Relaxed surfaces of NiBaF6 (R-3m)

Miller indices refer to the conventional cell with roughly a = 7.3 Å, c = 7.0 Å. A slab's termination, or an adsorbate's site, needn't be the most stable one. Unless it was free, the lattice is the bulk crystal's, which may come from another functional.

A (11-20) slab (3 Ba, 18 F and 3 Ni atoms), relaxed in r2SCAN:
24
Lattice="4.8219 0 0 -1.4687 6.1042 0 0 0 25.5915" pbc="T T F"
F 1.098 0.649 7.897
F 2.255 5.455 7.897
Ni 0 0 9.108
F 4.023 1.601 9.095
F -0.67 4.503 9.095
Ba 1.677 3.052 9.224
F 1.117 0.623 10.371
F 2.236 5.481 10.371
F 2.955 2.468 11.561
F 0.398 3.636 11.561
Ba 2.411 0 12.796
F 0.009 1.442 12.796
Ni -0.734 3.052 12.796
F 3.344 4.662 12.796
F 2.955 2.468 14.03
F 0.398 3.636 14.03
F 1.117 0.623 15.22
F 2.236 5.481 15.22
Ba 1.677 3.052 16.367
Ni 0 0 16.484
F 4.023 1.601 16.497
F -0.67 4.503 16.497
F 1.098 0.649 17.695
F 2.255 5.455 17.695

A (10-10) slab (5 Ba, 30 F and 5 Ni atoms), relaxed in r2SCAN:
40
Lattice="6.9645 0 0 0 7.32 0 0 0 27.1063" pbc="T T F"
F 1.208 3.66 7.945
F 6.01 2.448 8.636
F 6.01 4.872 8.636
Ni 0.116 3.66 9.332
Ba 3.623 3.66 9.46
F 5.717 0 10.049
F 1.188 2.394 10.044
F 1.188 4.926 10.044
F 3.578 1.226 10.637
F 3.578 6.094 10.637
F 6.02 3.66 10.791
Ni 4.616 0 11.411
Ba 1.101 0 11.472
F 3.385 3.66 12.131
F 5.636 1.236 12.173
F 5.636 6.084 12.173
F 3.501 0 12.815
F 1.264 2.423 12.844
F 1.264 4.897 12.844
Ni 2.322 3.66 13.553
Ba 5.804 3.66 13.553
F 1.142 0 14.291
F 3.379 2.423 14.262
F 3.379 4.897 14.262
F 5.972 1.236 14.933
F 5.972 6.084 14.933
F 1.258 3.66 14.976
Ba 3.542 0 15.634
Ni 0.027 0 15.695
F 5.588 3.66 16.315
F 1.066 1.226 16.469
F 1.066 6.094 16.469
F 5.89 0 17.057
F 3.455 2.394 17.063
F 3.455 4.926 17.063
Ba 1.02 3.66 17.646
Ni 4.527 3.66 17.774
F 5.598 2.448 18.47
F 5.598 4.872 18.47
F 3.435 3.66 19.161
